Relaxed structures: Zr3Pd on amorphous SiO2

The learned potential PET-MAD made the oxide and the electrode by melting and quenching. DFT then relaxed the atoms toward forces of 0.1 eV/Å.

A periodic stack of oxide and electrode (O68Pd14Si34Zr43), relaxed in r2SCAN:
159
Lattice="10.5 0 0 0 10.5 0 0 0 26.2029" pbc="T T T"
O 8.19 3.804 0.077
Si 1.89 7.87 0.134
O 3.86 2.558 0.192
O 1.447 6.3 0.21
O 6.09 8.355 0.283
O 8.396 9.684 0.326
Si 4.673 9.148 0.521
Si 2.525 3.179 0.826
O 6.371 1.96 0.926
Si 7.461 8.625 1.117
Si 7.678 2.859 1.293
O 1.445 8.738 1.424
O 8.371 7.304 1.507
O 1.743 2.042 1.653
O 8.854 1.849 1.802
O 2.913 4.388 1.833
O 4.451 9.355 2.125
O 7.186 3.897 2.45
O 6.938 9.056 2.602
O 10.236 10.095 2.735
Si 1.24 9.431 2.888
Si 9.483 1.013 3.065
Si 8.484 6.924 3.072
Si 1.696 1.784 3.253
O 2.143 0.215 3.386
Si 3.191 4.372 3.426
Si 5.474 9.125 3.368
O 4.789 4.445 3.631
O 9.5 5.724 3.638
Si 6.228 3.732 3.747
O 7.036 6.532 3.727
O 0.152 1.927 3.75
O 1.636 8.246 3.942
O 6.031 2.175 3.996
O 2.599 2.935 3.977
O 8.273 0.742 4.083
O 2.521 5.676 4.101
O 9.177 7.99 4.157
O 4.83 7.989 4.315
O 5.744 10.278 4.456
Si 6.805 0.964 4.707
Si 2.05 7.001 4.909
Si 9.697 6.668 5.011
O 6.95 4.329 5.08
Si 7.011 5.927 5.245
O 0.638 6.644 5.68
O 8.428 6.334 6.039
Si 4.774 7.905 6.018
O 3.132 7.332 6.096
O 5.83 6.527 6.156
O 6.941 1.083 6.298
Zr 5.892 10.05 7.522
Zr 8.229 1.999 7.729
Zr 0.884 2.424 8.238
Zr 7.224 7.234 8.154
Zr 2.999 8.221 8.548
Zr 3.085 4.344 8.71
Zr 3.598 0.884 9.072
Zr 10.498 5.21 9.356
Pd 4.966 6.388 9.46
Zr 8.387 9.803 9.462
Zr 7.195 4.558 9.67
Zr 6.344 1.557 9.805
Pd 0.392 7.966 9.9
Zr 1.001 0.067 9.983
Zr 9.268 2.22 10.489
Zr 5.437 8.959 10.516
Pd 4.617 3.706 10.761
Zr 1.765 2.899 11.095
Zr 2.549 6.04 11.074
Zr 8.374 7.167 11.054
Pd 9.502 4.691 11.883
Zr 2.624 9.072 11.97
Zr 4.405 1.089 12.082
Pd 7.368 0.584 12.23
Zr 5.674 6.15 12.163
Zr 9.753 9.817 12.32
Zr 7.021 3.468 12.486
Pd 0.459 7.077 12.509
Pd 9.651 2.152 13.157
Zr 6.667 8.891 13.626
Zr 1.586 1.186 13.694
Zr 3.758 3.636 13.659
Zr 0.94 4.58 13.788
Zr 3.382 6.797 14.016
Zr 8.636 6.359 14.092
Zr 6.07 1.45 14.734
Zr 0.919 8.502 14.737
Zr 3.88 9.817 14.774
Zr 6.178 4.666 15.127
Zr 8.978 0.436 15.307
Zr 9.083 3.716 15.375
Pd 5.619 7.26 15.746
Pd 8.54 8.271 16.087
Pd 3.071 5.328 16.203
Pd 1.357 0.213 16.276
Zr 1.619 3.013 16.422
Pd 4.404 2.695 16.519
Zr 0.324 6.12 16.501
Zr 6.268 9.679 16.71
Zr 3.109 7.95 17.112
Zr 7.789 5.874 17.227
Pd 9.816 1.692 17.418
Zr 7.185 2.675 17.518
Zr 3.489 0.485 17.68
Zr 10.259 9.201 17.759
Zr 4.89 4.813 17.971
Pd 9.737 4.291 18.14
O 2.763 0.786 19.515
O 7.385 0.975 20.036
Si 4.16 9.145 20.006
O 4.451 5.094 20.217
O 9.598 9.758 20.168
O 5.091 7.728 20.377
O 5.263 2.694 20.527
O 5.16 10.478 20.455
O 2.603 3.156 20.558
Si 2.398 1.56 20.824
Si 5.979 1.289 20.885
Si 8.18 10.336 20.895
Si 4.058 3.679 21.019
O 0.896 1.147 21.245
Si 4.881 6.391 21.208
O 3.25 9.204 21.445
Si 10.443 10.405 21.507
O 7.2 9.238 21.579
O 9.06 0.529 22.094
O 3.392 1.232 22.091
O 6.147 5.767 22.074
O 3.628 6.491 22.247
O 6.622 1.519 22.386
O 0.501 9.255 22.484
O 3.936 3.955 22.6
Si 3.595 10.21 22.671
Si 6.513 9.137 23.077
O 5.124 10 23.215
Si 3.556 5.331 23.39
O 6.001 7.721 23.581
O 7.983 3.477 23.67
Si 6.188 6.141 23.686
Si 7.098 2.119 23.82
O 2.482 10.15 23.881
O 2.094 5.373 24.039
O 7.779 9.393 24.041
Si 0.982 9.538 24.021
O 4.829 5.553 24.393
O 7.509 5.784 24.542
O 5.702 2.271 24.634
O 10.264 10.378 24.719
O 8.043 1.255 24.827
Si 8.48 4.507 24.848
O 10.031 5.025 24.833
O 1.124 8.25 24.959
Si 8.667 10.292 25.032
Si 1.093 5.146 25.301
O 1.51 3.716 25.912
O 4.797 0.123 26.053
Si 5.178 1.708 26.058
O 3.479 8.213 26.148

A periodic stack of oxide and electrode (O68Pd14Si34Zr43), relaxed in r2SCAN:
159
Lattice="10.5 0 0 0 10.5 0 0 0 26.7266" pbc="T T T"
O 3.87 0.578 0.356
O 1.539 6.173 0.366
O 2.877 3.872 0.804
O 5.517 9.057 1.087
Si 6.918 8.269 1.171
O 10.258 7.954 1.395
Si 4.466 10.187 1.548
O 8.079 9.293 1.62
Si 0.701 6.667 1.659
O 10.295 5.368 2.057
O 3.211 9.341 2.149
O 1.875 1.716 2.178
Si 2.687 3.148 2.257
O 6.778 7.073 2.297
Si 9.512 9.066 2.325
O 10.285 10.488 2.326
O 5.24 0.723 2.523
O 1.702 7.203 2.837
O 10.11 2.686 2.905
Si 0.496 1.295 2.956
O 4.06 2.933 3.067
Si 0.158 4.213 3.139
O 4.263 7.047 3.061
O 1.776 4.125 3.174
Si 3.013 8.083 3.152
Si 5.765 7.402 3.516
Si 4.912 1.725 3.743
O 9.299 8.457 3.828
O 5.949 9.02 3.889
O 0.827 0.857 4.49
O 6.195 2.426 4.458
O 10.166 4.813 4.52
O 2.987 8.768 4.619
O 4.058 0.84 4.816
O 6.052 7.004 5.095
O 7.678 4.567 5.424
Si 9.171 8.353 5.449
Si 6.192 8.631 5.478
Si 3.605 9.959 5.543
Si 7.135 3.012 5.648
O 8.545 2.171 5.737
Si 9.174 5.148 5.717
O 9.249 6.775 5.936
Si 0.779 0.179 5.96
O 7.709 8.919 5.967
O 10.342 9.336 6.029
O 4.956 9.335 6.287
O 2.307 10.352 6.462
O 9.845 4.169 6.916
O 0.197 1.349 6.958
Si 9.385 2.434 7.144
O 6.443 2.9 7.101
Zr 0.77 4.274 8.717
Pd 1.179 6.895 8.946
Zr 7.012 2.623 9.015
Pd 6.917 5.452 9.1
Zr 10.258 1.374 9.41
Pd 10.451 9.217 9.471
Zr 3.832 5.518 9.598
Zr 3.432 2.452 9.722
Pd 5.182 0.404 9.813
Zr 5.72 7.635 10.233
Pd 9.225 4.253 10.345
Zr 9.165 7.021 10.417
Zr 2.789 8.65 10.395
Zr 7.745 10.165 10.492
Zr 1.363 6.005 11.489
Pd 2.919 0.643 11.61
Zr 6.498 4.803 11.605
Zr 1.068 2.891 11.738
Zr 8.537 2.111 11.872
Pd 3.595 3.699 12.037
Zr 0.159 10.143 11.976
Pd 5.081 9.36 12.146
Zr 5.613 1.675 12.293
Zr 4.216 6.355 12.669
Zr 7.448 7.678 12.772
Zr 9.246 5.036 13.058
Zr 2.543 8.678 13.561
Zr 10.411 7.517 13.722
Zr 7.899 10.384 13.701
Pd 10.311 2.404 14.072
Zr 2.926 1.347 14.313
Zr 1.643 4.69 14.291
Pd 4.995 3.783 14.368
Zr 6.636 5.775 14.784
Zr 5.399 9.034 14.796
Zr 7.713 2.833 15.041
Zr 0.223 10.345 15.033
Pd 5.322 1.177 15.577
Zr 3.854 6.27 15.98
Zr 8.398 8.093 16.049
Pd 3.114 3.542 16.21
Zr 9.547 5.198 16.237
Zr 2.945 9.496 16.428
Zr 1.084 7.429 16.7
Zr 8.198 0.556 16.883
Zr 0.406 2.281 16.881
Pd 5.637 8.115 17.27
Zr 5.596 3.2 17.525
Zr 3.191 1.492 17.776
Zr 6.99 5.882 17.805
Zr 1.56 4.829 18.123
Zr 8.46 3.285 18.444
Zr 0.401 9.965 18.363
Pd 8.002 8.928 18.555
Zr 5.666 10.46 18.578
Zr 3.517 7.624 18.863
Zr 9.811 6.852 19.015
Si 0.984 2.184 19.414
O 2.606 1.907 19.898
O 0.41 5.151 19.888
Si 4.157 2.531 20.185
Si 7.622 5.381 20.425
O 0.649 10.017 20.352
O 4.107 6.653 20.507
O 5.762 10.058 20.499
O 8.649 3.98 20.685
O 3.962 4.06 20.743
O 0.432 2.7 20.927
Si 10.268 4.153 21.03
O 8.653 6.478 21.265
O 0.415 7.569 21.332
O 6.293 5.254 21.368
Si 4.663 5.391 21.359
O 4.599 1.678 21.516
Si 0.378 9.209 21.684
Si 5.182 0.204 21.843
Si 9.972 6.562 22.253
O 9.379 9.446 22.305
O 10.469 5.02 22.407
O 4.039 9.697 22.426
O 1.449 9.539 22.845
O 4.269 5.483 22.929
O 6.356 0.415 22.951
Si 2.902 9.166 23.444
O 9.827 7.309 23.684
O 2.905 7.566 23.683
Si 8.994 8.736 23.719
O 7.477 8.194 23.83
O 10.257 1.899 24.118
Si 3.891 6.384 24.2
Si 6.26 0.632 24.546
O 5.204 7.138 24.802
O 4.886 1.45 24.878
O 9.362 9.831 24.869
O 3.137 9.88 24.869
O 7.674 1.301 25.044
Si 9.271 0.957 25.09
Si 6.434 8.137 25.07
O 2.233 1.743 25.348
O 3.193 5.403 25.298
O 6.024 9.694 25.262
Si 0.727 2.324 25.414
Si 3.528 0.799 25.533
O 0.957 3.903 25.749
O 10.16 1.482 26.403
Si 2.153 4.83 26.404
O 7.186 7.648 26.43

A periodic stack of oxide and electrode (O68Pd14Si34Zr43), relaxed in r2SCAN:
159
Lattice="10.5 0 0 0 10.5 0 0 0 26.993" pbc="T T T"
Si 3.125 5.596 0.001
O 0.962 2.158 0.307
O 1.597 5.697 0.581
Si 1.718 9.677 0.664
Si 0.521 6.903 0.803
O 4.018 4.685 1.02
Si 4.026 3.05 1.072
O 1.375 8.212 1.196
O 6.506 8.655 1.222
O 5.354 2.337 1.663
Si 1.401 1.804 1.835
O 1.766 0.219 1.893
O 2.779 2.626 2.037
O 9.942 6.765 1.994
O 7.113 0.404 2.483
Si 6.869 9.284 2.655
Si 6.169 1.679 2.895
O 0.189 2.087 2.873
O 8.232 8.524 3.206
Si 9.365 7.346 3.397
O 5.492 9.108 3.524
O 6.978 2.902 3.591
O 5.194 1.091 4.052
O 8.707 6.044 4.091
O 0.137 7.752 4.372
Si 10.304 2.305 4.45
O 10.379 3.92 4.632
Si 4.727 10.117 4.575
O 4.335 4.49 4.69
O 3.1 10.329 4.728
O 8.792 1.914 5.028
Si 7.453 2.923 5.148
O 0.936 1.448 5.232
Si 9.345 5.045 5.194
O 2.235 6.226 5.321
Si 3.752 5.717 5.656
Si 0.838 7.032 5.682
Si 2.377 0.892 5.766
O 8.051 4.285 5.781
O 4.721 6.986 5.82
O 3.405 2.162 5.909
Si 4.487 3.349 5.904
O 6.039 2.784 6.028
O 5.227 9.6 6.017
O 10.231 5.939 6.219
O 3.841 4.568 6.941
O 1.081 8.074 6.888
Si 5.18 8.199 6.935
O 2.048 0.199 7.186
Zr 10.465 9.76 7.919
Pd 7.712 8.164 8.021
Zr 2.465 4.73 8.713
Zr 2.31 7.722 8.651
Zr 2.966 0.005 9.136
Zr 7.099 1.544 9.126
Pd 4.575 2.331 9.187
Zr 9.866 6.911 9.353
Zr 5.355 8.076 9.535
Zr 10.305 1.517 9.767
Zr 9.336 3.966 10.081
Pd 7.412 6.202 10.203
Zr 8.149 9.556 10.259
Pd 3.962 5.886 10.544
Zr 2.581 2.778 10.842
Zr 0.656 9.376 10.786
Zr 5.808 4.016 11.079
Zr 1.118 5.644 11.421
Zr 5.234 0.472 11.485
Zr 3.344 8.431 11.634
Zr 7.934 1.828 11.956
Pd 9.175 7.744 12.081
Zr 6.346 7.198 12.463
Zr 0.184 2.62 12.712
Zr 8.746 5.054 12.81
Zr 2.374 0.361 12.968
Pd 7.253 9.674 13.077
Zr 3.559 5.866 13.388
Zr 3.63 2.775 13.539
Pd 6.214 4.142 13.727
Zr 1.005 7.684 13.692
Zr 9.746 10.231 13.925
Pd 6.005 1.405 14.29
Zr 4.626 8.902 14.409
Zr 0.69 4.744 14.862
Zr 8.544 7.323 14.896
Zr 8.571 2.66 14.958
Zr 5.772 6.364 15.542
Pd 2.113 9.623 15.52
Zr 1.265 1.812 15.791
Zr 7.206 9.962 15.911
Zr 4.251 3.781 16.021
Zr 2.81 6.99 16.217
Zr 4.317 0.768 16.309
Pd 7.816 4.738 16.454
Zr 10.106 8.889 16.788
Pd 10.293 6.17 17.045
Pd 9.407 1.028 17.215
Pd 2.014 4.533 17.484
Zr 6.682 2.501 17.666
Zr 4.922 8.523 17.708
Zr 9.916 3.611 17.946
Zr 7.791 7.036 17.947
Zr 4.785 5.481 18.243
Zr 1.874 9.965 18.155
Pd 7.632 9.614 18.504
Zr 1.66 6.946 18.832
Si 9.455 0.367 19.442
O 6.715 2.488 19.668
O 10.214 3.475 19.918
O 0.487 10.226 20.151
O 8.721 1.11 20.772
Si 7.167 1.621 20.937
O 0.798 7.584 20.95
O 6.204 0.289 21.086
O 1.391 5.057 21.233
Si 0.208 3.866 21.353
Si 0.575 9.192 21.408
Si 1.41 6.458 22.036
O 9.644 9.257 22.112
O 0.806 2.638 22.255
O 9.531 4.556 22.277
O 4.506 9.082 22.303
O 6.943 2.445 22.36
O 2.882 7.019 22.374
O 1.852 9.441 22.386
Si 5.795 10.035 22.455
Si 3.124 8.545 22.917
O 7.068 9.12 22.92
Si 8.615 9.368 23.338
O 0.532 6.348 23.382
O 5.408 0.698 23.537
Si 6.118 2.163 23.735
Si 9.988 5.122 23.729
Si 1.11 2.679 23.85
O 8.685 0.329 24.021
O 2.683 2.842 24.064
O 5.111 3.353 24.177
O 9.127 8.289 24.399
O 0.287 3.938 24.489
O 3.121 8.494 24.525
O 0.723 1.367 24.693
O 8.817 5.702 24.657
O 7.028 2.016 25.066
Si 3.771 3.413 25.092
Si 8.059 0.849 25.428
O 3.272 4.898 25.527
Si 8.921 7.112 25.46
O 5.373 8.777 25.792
Si 3.814 8.483 25.985
Si 0.245 1.19 26.223
O 9.185 1.526 26.342
O 7.554 7.387 26.254
O 7.505 10.089 26.257
O 10.211 7.079 26.418
O 3.905 2.576 26.496
Si 6.738 8.731 26.634
O 0.548 10.151 26.634
O 3.678 7.091 26.789
O 3.139 9.645 26.886

A periodic stack of oxide and electrode (O68Pd14Si34Zr43), relaxed in r2SCAN:
159
Lattice="10.5 0 0 0 10.5 0 0 0 26.1388" pbc="T T T"
Si 1.285 2.572 0.416
Si 7.293 4.303 0.423
O 3.352 9.048 0.437
O 5.997 5.275 0.502
O 8.618 5.032 1.011
Si 4.529 5.695 1.035
O 10.429 3.083 1.143
O 7.988 9.123 1.234
O 2.54 2.621 1.401
O 7.066 3.044 1.429
O 0.609 5.571 1.69
Si 9.92 4.475 1.789
O 4.493 7.132 1.806
Si 3.409 8.332 1.904
O 4.04 4.631 2.14
O 1.948 7.771 2.286
O 4.88 2.163 2.478
Si 3.583 3.133 2.506
Si 8.928 9.02 2.53
O 9.813 7.676 2.588
O 9.939 10.275 2.639
Si 0.707 6.848 2.686
Si 6.385 2.635 2.833
O 3.802 9.395 3.06
O 9.637 4.312 3.392
O 7.26 1.468 3.562
O 0.794 1.757 3.675
O 7.898 9.139 3.779
O 6.278 3.846 3.942
Si 0.027 0.382 4.009
O 2.953 3.148 3.994
O 0.841 6.194 4.171
O 7.268 6.594 4.198
Si 4.276 9.617 4.581
Si 10.435 4.935 4.681
Si 7.037 8.14 4.66
Si 1.695 2.53 4.795
O 0.965 9.851 4.802
O 4.721 0.643 4.861
O 5.525 8.602 4.857
O 9.333 0.701 5.064
Si 7.909 1.386 5.059
O 0.83 3.786 5.39
Si 6.577 3.717 5.541
O 7.986 2.897 5.651
O 9.34 5.546 5.713
Si 7.875 6.173 5.684
O 3.19 9.335 5.774
O 2.083 1.433 5.924
O 6.936 0.588 6.119
O 7.814 7.805 6.138
O 5.435 2.798 6.242
Si 5.385 1.169 6.257
O 6.782 5.139 6.283
Si 1.7 10.284 6.256
O 4.611 0.637 7.553
Zr 3.777 9.085 7.928
Zr 8.587 9.266 8.068
Pd 6.162 8.088 8.241
Zr 1.042 9.856 8.929
Pd 9.931 7.268 9.031
Zr 3.439 1.406 9.227
Pd 2.159 7.292 9.422
Zr 9.654 1.963 9.494
Zr 1.198 4.666 9.716
Zr 4.667 6.612 9.859
Pd 5.931 2.658 10.133
Zr 6.321 10.325 10.284
Zr 8.663 4.672 10.518
Zr 7.57 7.449 10.623
Pd 3.303 3.651 10.954
Zr 3.223 9.415 11.015
Zr 9.343 10.064 11.044
Zr 1.387 1.46 11.579
Zr 0.033 6.981 11.594
Zr 5.719 4.683 11.889
Zr 7.993 2.265 11.986
Zr 2.888 6.195 12.088
Zr 4.455 1.496 12.308
Zr 5.353 7.968 12.638
Zr 0.43 4.095 12.721
Pd 8.244 8.497 12.981
Zr 1.286 9.386 13.419
Zr 8.233 5.616 13.56
Zr 6.849 0.168 13.69
Pd 9.676 0.514 13.698
Pd 0.953 6.63 14.101
Zr 3.369 3.841 14.191
Pd 5.517 5.655 14.4
Zr 3.928 10.127 14.739
Zr 6.252 2.992 15.028
Zr 8.934 2.849 15.147
Zr 3.381 7.216 15.089
Zr 1.406 1.778 15.155
Zr 9.329 8.1 15.386
Zr 6.387 8.073 15.519
Zr 0.521 4.926 15.97
Pd 10.003 0.274 16.441
Zr 1.573 9.219 16.504
Zr 7.271 0.225 16.732
Zr 7.879 5.416 16.707
Zr 4.438 1.635 16.833
Zr 4.776 4.854 16.973
Pd 2.424 3.545 17.37
Pd 2.342 6.577 17.638
Pd 10.145 7.005 17.739
Zr 4.373 8.684 17.796
Zr 9.94 2.832 18.095
Zr 6.992 2.882 18.209
Zr 7.696 8.168 18.209
O 6.345 5.038 18.54
Zr 1.999 1.14 18.604
Pd 1.705 8.936 19.051
Zr 9.643 10.438 19.075
Si 2.739 4.959 19.245
O 5.748 7.566 19.163
Si 5.655 6.021 19.685
O 4.191 5.423 19.941
O 10.092 3.371 20.36
O 1.823 1.888 20.466
O 1.894 4.603 20.605
Si 8.524 2.798 20.826
Si 1.137 3.234 20.986
O 6.44 5.907 21.093
O 9.082 1.171 21.192
O 8.522 7.429 21.348
O 10.438 9.516 21.268
Si 9.589 8.35 22.113
Si 7.248 6.761 22.166
Si 9.758 0.225 22.288
O 8.318 3.333 22.424
O 1.028 3.154 22.589
O 6.426 7.994 22.826
O 8.809 9.555 22.945
O 10.48 7.483 23.129
O 7.768 5.79 23.328
O 0.109 0.854 23.498
O 2.066 5.284 23.645
Si 8.396 4.334 23.692
Si 0.978 4.101 23.864
O 9.949 4.583 24.092
O 4.603 9.672 24.092
Si 5.99 8.764 24.171
O 2.956 7.649 24.262
Si 0.108 7.824 24.725
Si 2.403 6.263 24.868
O 0.863 9.254 24.873
O 7.084 9.644 24.921
Si 0.256 0.237 25.015
O 7.591 3.834 25.029
Si 3.92 8.597 25.13
O 1.511 3.445 25.231
O 5.336 7.742 25.284
O 9.135 7.986 25.364
O 0.955 6.698 25.489
O 9.299 0.148 25.693
Si 8.362 9.345 25.822
O 1.183 1.062 26.009
O 3.42 5.697 25.98

A periodic stack of oxide and electrode (O68Pd14Si34Zr43), relaxed in r2SCAN:
159
Lattice="10.5 0 0 0 10.5 0 0 0 26.0612" pbc="T T T"
Si 1.02 0.234 0.049
O 5.991 4.373 0.07
O 1.729 1.637 0.562
Si 1.173 5.966 0.638
Si 0.793 2.982 0.666
O 4.921 8.183 0.924
O 7.828 9.638 0.956
O 1.394 4.417 1.092
O 1.255 9.583 1.175
Si 5.921 5.08 1.513
O 7.174 6.168 1.708
O 10.167 2.687 1.817
O 0.884 7.024 1.843
O 4.537 5.828 1.921
Si 4.495 7.439 2.295
Si 1.508 8.452 2.334
Si 7.934 9.787 2.561
O 6.526 4.14 2.746
O 3.05 8.076 2.675
O 9.312 0.106 2.912
O 9.21 4.867 2.9
Si 7.677 5.303 3.023
O 6.495 10.411 3.054
Si 10 3.507 3.192
O 8.03 8.412 3.422
O 5.489 7.66 3.561
O 0.813 9.109 3.667
O 0.961 3.828 3.839
O 1.222 1.251 3.927
Si 0.074 0.027 3.963
O 4.822 1.62 4.169
O 9.182 2.664 4.329
Si 5.682 0.25 4.409
O 7.448 6.084 4.407
Si 6.936 7.631 4.355
Si 1.562 2.642 4.759
O 3.034 3.131 5.23
O 4.639 9.737 5.17
O 9.871 0.349 5.428
O 6.891 0.684 5.451
Si 4.418 2.352 5.555
Si 9.635 1.938 5.719
O 6.823 8.186 5.858
O 0.599 2.603 6.136
O 5.808 3.001 6.197
Si 3.234 10.194 6.358
Si 6.891 1.823 6.593
O 4.073 1.247 6.691
O 8.467 2.298 6.796
Zr 4.916 8.125 6.97
O 6.672 1.034 7.989
Zr 7.209 9.311 7.986
Pd 3.109 6.29 8.245
Zr 1.572 3.826 8.334
Zr 2.342 8.88 8.447
Zr 4.571 0.589 8.809
Zr 5.241 4.987 9.222
Zr 10.079 6.388 9.211
Zr 8.354 1.906 9.384
Pd 7.401 6.73 9.477
Zr 5.089 8.24 9.994
Zr 1.062 1.066 10.051
Pd 6.047 2.501 10.534
Zr 8.996 9.451 10.54
Zr 3.304 2.994 10.663
Pd 1.07 8.627 10.726
Zr 2.312 6.089 10.777
Zr 0.161 3.802 10.857
Zr 7.857 4.562 11.313
Zr 3.244 10.36 11.619
Pd 4.976 5.524 11.779
Pd 9.708 6.74 11.769
Zr 6.366 10.396 11.803
Zr 8.944 1.873 12.431
Zr 7.085 7.365 12.384
Pd 0.611 0.04 12.783
Zr 5.404 3.002 13.015
Zr 4.07 7.904 13.05
Zr 1.853 2.379 13.431
Zr 0.975 7.796 13.376
Zr 8.742 9.605 13.649
Zr 10.278 4.812 13.821
Zr 3.016 5.162 13.863
Pd 4.712 0.548 14.009
Pd 7.895 3.746 14.357
Zr 5.944 5.439 14.909
Zr 2.402 10.158 14.949
Zr 6.182 8.759 14.993
Pd 10.096 1.946 15.218
Zr 8.532 6.968 15.348
Zr 7.351 1.343 15.478
Zr 4.261 2.735 15.702
Pd 3.723 7.651 15.819
Pd 1.464 3.982 16.001
Zr 0.781 6.779 16.17
Zr 10.18 9.86 16.323
Zr 8.94 4.4 17.074
Zr 4.703 10.442 17.075
Zr 3.497 5.459 17.154
Zr 1.864 1.557 17.268
Pd 5.752 4.132 17.458
Zr 6.392 6.852 17.6
Zr 7.561 9.48 17.555
Zr 2.196 8.913 17.763
Pd 6.52 1.633 17.988
Si 0.967 4.446 18.28
Zr 9.277 7.366 18.444
Zr 9.332 1.249 18.876
O 7.829 5.663 18.904
O 2.08 5.797 18.95
O 8.56 3.252 19.031
O 1.734 2.986 19.077
Si 8.066 4.459 20.012
O 2.388 8.262 20.195
O 2.235 0.674 20.404
Si 2.179 6.571 20.41
Si 1.474 2.179 20.507
O 10.412 1.846 20.557
Si 9.3 9.53 20.742
O 9.12 7.779 20.774
O 6.837 3.915 20.92
O 9.105 5.12 21.08
Si 1.922 9.697 21.079
O 3.3 5.668 21.186
O 0.827 6.431 21.252
O 0.359 9.529 21.382
O 2.101 3.202 21.643
Si 9.754 6.5 21.608
O 8.356 10.073 21.996
O 4.616 3.458 22.147
Si 3.228 4.295 22.12
Si 6.224 3.239 22.263
O 2.804 9.717 22.426
O 6.729 1.686 22.461
Si 7.95 0.738 23.026
O 9.565 6.628 23.184
O 9.198 1.728 23.417
O 6.684 4.049 23.579
O 2.895 4.941 23.599
O 2.277 7.598 23.77
Si 2.663 9.182 23.939
Si 3.068 6.322 24.429
O 7.653 0.033 24.478
O 4.626 6.734 24.63
O 4.062 9.28 24.748
O 1.598 10.111 24.729
Si 9.261 6.638 24.767
Si 9.412 2.067 24.985
O 6.551 8.347 25.023
Si 7.236 4.208 25.075
O 8.082 5.584 25.094
O 9.042 8.2 25.172
O 0.112 3.132 25.257
Si 5.025 8.131 25.374
Si 7.819 9.233 25.448
O 8.073 2.864 25.503
O 0.02 6.1 25.602
O 9.968 0.71 25.784
O 2.561 6.296 25.962

A periodic stack of oxide and electrode (O68Pd14Si34Zr43), relaxed in r2SCAN:
159
Lattice="10.5 0 0 0 10.5 0 0 0 24.5271" pbc="T T T"
Si 6.689 5.141 0.314
Si 3.895 6.187 0.43
O 5.556 9.795 0.496
Si 4.256 0.3 0.571
O 9.191 2.999 0.634
O 3.059 4.811 0.716
O 5.419 5.939 0.835
O 8.146 10.113 0.761
Si 0.409 7.44 0.93
O 2.983 9.893 0.949
O 9.289 7.45 1.017
O 0.802 5.884 1.073
O 3.382 7.325 1.431
O 7.828 5.158 1.457
O 4.312 1.549 1.59
O 0.988 3.283 1.687
Si 1.746 4.733 1.693
Si 10.002 2.67 2.028
O 1.144 8.38 2.045
Si 2.746 8.686 1.996
Si 8.481 6.5 2.065
Si 8.484 0.236 2.238
O 9.924 1.019 2.181
O 7.462 1.436 2.622
O 7.26 7.348 2.679
Si 4.443 2.196 3.046
O 5.71 3.258 3.142
O 2.161 5.032 3.231
O 9.587 6.144 3.178
O 3.51 9.137 3.346
O 9.371 3.317 3.389
O 8.23 9.64 3.412
O 3.115 2.688 3.734
Si 6.649 2.09 3.83
O 5.249 1.105 4.034
Si 7.415 8.324 3.957
Si 2.338 3.947 4.449
O 5.894 8.523 4.493
Si 9.759 6.583 4.724
Si 4.27 8.697 4.72
O 0.931 3.313 4.883
O 0.722 7.227 4.936
Si 9.811 3.429 5.041
O 8.458 7.574 4.993
O 3.409 7.433 5.269
O 7.099 2.163 5.358
O 9.603 5.138 5.51
O 3.051 4.539 5.739
O 4.15 9.843 5.879
Si 1.944 7.319 6.107
Zr 5.409 0.98 6.308
Zr 8.473 2.079 7.193
Pd 7.446 10.132 7.262
Pd 8.78 7.859 7.499
Zr 2.677 4.904 7.729
Pd 0.412 0.471 7.821
Zr 9.678 4.969 7.779
Zr 3.494 9.279 7.901
Pd 5.269 3.088 7.997
Zr 0.774 7.444 8.441
Zr 2.9 1.577 8.627
Pd 5.484 5.667 8.854
Zr 6.453 8.184 9.012
Zr 6.053 0.833 9.451
Zr 9.141 9.822 9.487
Zr 7.501 3.789 9.665
Pd 8.516 6.402 9.796
Zr 0.112 2.3 9.96
Zr 3.278 6.947 10.06
Zr 1.439 9.714 10.244
Zr 3.935 3.88 10.419
Zr 0.932 5.155 10.538
Zr 4.482 9.201 11.037
Pd 8.272 1.638 11.165
Zr 6.227 6.343 11.566
Zr 2.829 1.192 11.715
Zr 7.37 9.343 11.838
Zr 9.926 7.614 11.87
Zr 5.617 2.333 12.204
Zr 8.655 4.504 12.399
Zr 10.318 0.053 12.616
Pd 3.557 5.827 12.598
Pd 0.383 2.806 12.69
Zr 2.362 8.384 13.11
Zr 2.846 3.485 13.617
Zr 5.11 10.088 13.74
Zr 0.574 5.669 13.848
Zr 7.78 1.683 14.054
Zr 6.012 4.597 14.214
Zr 7.909 7.107 14.202
Pd 5.15 7.486 14.166
Pd 8.588 9.633 14.444
Zr 1.771 0.74 14.823
Zr 4.824 1.855 15.269
Zr 10.098 3.22 15.43
Zr 0.494 8.256 15.355
Zr 2.994 6.169 15.533
Pd 8.704 5.451 16.056
Zr 3.508 9.077 16.25
Zr 6.705 10.029 16.457
Pd 4.739 4.236 16.637
Zr 9.607 0.61 16.672
Zr 2.206 3.167 16.714
Zr 7.32 3.083 16.76
Zr 6.052 6.698 16.858
Pd 8.601 8.222 16.974
Zr 0.509 5.774 17.326
O 7.522 1.025 17.894
O 9.65 1.615 18.896
O 1.976 2.005 19.007
Si 7.235 8.461 18.994
O 6.574 6.878 19.167
Si 8.051 1.473 19.354
O 4.687 2.489 19.466
O 7.297 2.909 19.581
O 1.373 5.818 19.607
Si 0.471 2.03 19.725
O 6.172 9.452 20.001
Si 3.241 2.192 20.095
Si 5.865 3.229 20.311
O 0.217 3.518 20.349
O 5.602 4.805 20.35
O 8.295 8.53 20.386
Si 6.498 6.121 20.607
O 7.96 0.66 20.737
Si 1.447 4.499 20.7
O 0.542 0.942 20.881
O 2.757 3.559 20.854
Si 1.736 6.83 20.921
O 3.29 7.184 20.864
O 3.395 0.903 21.03
Si 7.365 9.66 21.118
O 7.95 5.622 21.152
O 0.869 8.111 21.321
O 5.752 7.106 21.663
O 5.774 2.65 21.823
O 1.455 5.551 21.937
Si 4.27 7.56 22.111
O 4.085 9.154 22.337
Si 3.36 0.093 22.428
Si 0.422 0.637 22.454
Si 8.614 5.849 22.626
O 9.277 7.293 22.636
O 8.168 2.832 22.689
Si 10.464 8.344 22.672
O 7.114 9.557 22.738
O 9.909 9.883 22.678
O 1.822 10.49 22.885
O 9.692 4.716 23.129
O 0.099 2.048 23.182
Si 6.649 2.631 23.181
O 3.82 6.725 23.423
O 4.049 0.933 23.616
Si 9.473 3.159 23.58
O 7.349 5.926 23.606
O 6.643 1.271 23.975
O 0.834 8.022 23.998
Si 6.92 10.223 24.225
O 6.196 3.718 24.276
